Relaxed structures: P42/mnm IrO2(110) on P63/mmc La(0001)

4 cells of IrO2(110) on 7 of La(0001), with [001] along [1-100]; the film is strained by +3.8% and +2.8% in the plane and −1.1% along its normal. The learned potential PET-MAD placed the film on the substrate, for up to three pairs of terminations. DFT then relaxed up to 6 Å on each side of the interface, with the rest of the substrate held and the rest of the film rigid, and the same atoms of each slab alone.

The interface (32 Ir, 28 La and 64 O atoms), relaxed in r2SCAN+rVV10:
124
Lattice="0 6.4957 0 -13.1259 -3.2478 0 0 0 35.84" pbc="T T F"
La -13.122 -1.089 6.907
La -9.372 -1.089 6.907
La -5.621 -1.089 6.907
La -11.247 2.159 6.907
La -7.496 2.159 6.907
La -3.746 2.159 6.907
La -1.871 5.407 6.907
La -11.239 -0.012 9.676
La -7.489 -0.012 9.676
La -3.738 -0.012 9.676
La -13.114 3.236 9.676
La -9.364 3.236 9.676
La -5.613 3.236 9.676
La -1.863 3.236 9.676
La -3.731 4.186 12.544
La -11.189 -2.148 12.598
La -9.376 1.094 12.599
La -5.672 1.121 12.64
La -1.76 1.116 12.637
La -7.38 4.345 12.643
La -0.068 4.335 12.638
La -3.693 -0.633 15.6
La -5.484 2.601 16.242
La -1.928 2.601 16.241
La -11.677 -0.648 16.281
La -7.616 -0.642 16.25
La -12.91 2.606 16.251
La -8.861 2.601 16.282
O -3.708 1.017 17.185
O -3.708 4.176 17.181
O -10.278 -2.282 17.291
O -10.267 0.968 17.29
O -5.746 -0.653 18.174
O -1.671 5.843 18.17
Ir -7.005 0.99 18.428
Ir -0.412 0.991 18.427
Ir -7.001 4.196 18.424
Ir -0.415 4.197 18.423
O -8.229 -0.657 18.488
Ir -3.709 -0.654 18.488
O -12.314 2.592 18.492
O -5.751 2.593 18.514
O -1.664 2.594 18.512
O -12.274 -0.654 18.578
Ir -10.226 -0.656 18.648
Ir -10.317 2.591 18.648
O -8.268 2.593 18.578
Ir -3.708 2.594 18.597
O -3.708 0.948 19.726
O -3.708 4.24 19.726
O -10.273 -2.281 19.797
O -10.268 0.968 19.797
O -6.946 0.948 20.53
O -0.47 0.948 20.529
O -6.948 4.228 20.53
O -0.468 4.229 20.529
Ir -10.273 -2.282 21.725
O -11.53 -0.658 21.714
O -9.014 -0.659 21.717
Ir -6.982 -0.66 21.701
O -4.957 -0.657 21.699
Ir -10.271 0.965 21.725
Ir -3.708 0.961 21.694
O -11.529 2.588 21.71
O -9.016 2.59 21.715
Ir -6.978 2.589 21.695
O -4.957 2.589 21.68
O -2.462 2.592 21.685
Ir -0.441 2.588 21.695
Ir -3.71 4.22 21.694
O -2.461 5.837 21.697
Ir -0.436 5.836 21.701
O -6.99 0.964 22.873
O -0.427 0.964 22.873
O -6.99 4.212 22.873
O -0.427 4.212 22.873
O -10.273 -2.283 23.638
O -10.273 0.965 23.638
O -3.71 0.965 23.638
O -3.71 4.213 23.638
O -12.304 -0.658 24.834
Ir -10.274 -0.66 24.829
O -8.244 -0.658 24.836
O -5.741 -0.658 24.834
Ir -3.711 -0.66 24.829
Ir -6.993 0.967 24.832
Ir -0.43 0.967 24.832
O -12.304 2.59 24.834
Ir -10.274 2.588 24.829
O -8.244 2.589 24.836
O -5.741 2.59 24.834
Ir -3.711 2.588 24.829
O -1.681 2.589 24.836
Ir -6.993 4.215 24.832
Ir -0.43 4.215 24.832
O -1.681 5.837 24.836
O -10.28 -2.283 26.001
O -10.28 0.965 26.001
O -3.717 0.965 26.001
O -3.717 4.212 26.001
O -6.994 0.968 26.769
O -0.431 0.968 26.769
O -6.994 4.216 26.769
O -0.431 4.216 26.769
Ir -10.278 -2.278 27.907
Ir -10.278 0.969 27.907
Ir -3.715 0.969 27.907
Ir -3.715 4.217 27.907
O -11.521 -0.657 28.042
O -9.035 -0.655 28.036
Ir -6.995 -0.656 27.999
O -4.958 -0.657 28.042
O -11.521 2.591 28.042
O -9.035 2.592 28.036
Ir -6.995 2.592 27.999
O -4.958 2.591 28.042
O -2.472 2.592 28.036
Ir -0.432 2.592 27.999
O -2.472 5.84 28.036
Ir -0.432 5.84 27.999
O -7.004 0.969 29.11
O -0.441 0.969 29.11
O -7.004 4.217 29.11
O -0.441 4.217 29.11

The strained slab of P42/mnm IrO2(110) alone (32 Ir and 64 O atoms), relaxed in r2SCAN+rVV10:
96
Lattice="0 6.4957 0 -13.1259 -3.2478 0 0 0 25.6" pbc="T T F"
O -10.294 -0.617 6.971
O -3.731 -0.617 6.971
O -10.294 2.631 6.97
O -3.731 2.631 6.971
O -12.329 -2.241 8.081
Ir -10.293 -2.241 8.102
O -12.329 1.007 8.081
Ir -10.293 1.007 8.103
O -8.257 1.007 8.081
O -5.765 1.007 8.081
Ir -3.729 1.007 8.102
O -1.694 1.007 8.081
O -8.257 4.255 8.081
O -5.766 4.255 8.081
Ir -3.73 4.255 8.102
O -1.694 4.255 8.081
Ir -7.011 -0.616 8.18
Ir -7.011 2.631 8.18
Ir -0.448 2.631 8.18
Ir -0.448 5.879 8.18
O -10.292 -0.617 9.302
O -3.729 -0.617 9.303
O -10.292 2.631 9.303
O -3.729 2.631 9.303
O -7.012 -0.618 10.073
O -7.011 2.63 10.073
O -0.448 2.63 10.073
O -0.448 5.878 10.073
O -11.539 -2.242 11.234
Ir -10.292 -0.617 11.234
Ir -3.729 -0.618 11.234
O -11.538 1.007 11.234
O -9.045 1.006 11.235
Ir -7.01 1.006 11.243
O -4.976 1.007 11.234
O -2.482 1.006 11.235
Ir -0.447 1.006 11.243
Ir -10.291 2.631 11.234
Ir -3.728 2.631 11.234
O -9.045 4.254 11.235
Ir -7.01 4.254 11.243
O -4.976 4.254 11.234
O -2.482 4.254 11.235
Ir -0.447 4.254 11.243
O -7.009 -0.618 12.417
O -7.009 2.63 12.417
O -0.446 2.63 12.417
O -0.446 5.878 12.417
O -10.292 -0.617 13.182
O -3.729 -0.617 13.182
O -10.292 2.631 13.182
O -3.729 2.631 13.182
O -12.323 -2.24 14.379
Ir -10.293 -2.242 14.374
Ir -7.012 -0.615 14.376
O -12.323 1.008 14.379
Ir -10.293 1.006 14.374
O -8.263 1.007 14.381
O -5.76 1.008 14.379
Ir -3.73 1.006 14.374
O -1.7 1.007 14.381
Ir -7.012 2.633 14.376
Ir -0.449 2.633 14.376
O -8.263 4.255 14.381
O -5.76 4.256 14.379
Ir -3.73 4.254 14.374
O -1.7 4.255 14.381
Ir -0.449 5.88 14.376
O -10.299 -0.618 15.546
O -3.736 -0.618 15.546
O -10.299 2.63 15.546
O -3.736 2.63 15.546
O -7.013 -0.614 16.313
O -7.013 2.634 16.313
O -0.45 2.634 16.313
O -0.45 5.882 16.313
Ir -10.297 -0.613 17.451
Ir -3.734 -0.613 17.451
Ir -7.014 1.01 17.543
Ir -0.451 1.01 17.543
Ir -10.297 2.635 17.451
Ir -3.734 2.635 17.451
Ir -7.014 4.258 17.543
Ir -0.451 4.258 17.543
O -11.54 -2.239 17.586
O -9.054 -2.238 17.58
O -11.54 1.009 17.586
O -9.054 1.01 17.58
O -4.977 1.009 17.586
O -2.491 1.01 17.58
O -4.977 4.257 17.586
O -2.491 4.258 17.58
O -7.023 -0.613 18.654
O -7.023 2.635 18.654
O -0.46 2.635 18.654
O -0.46 5.883 18.654
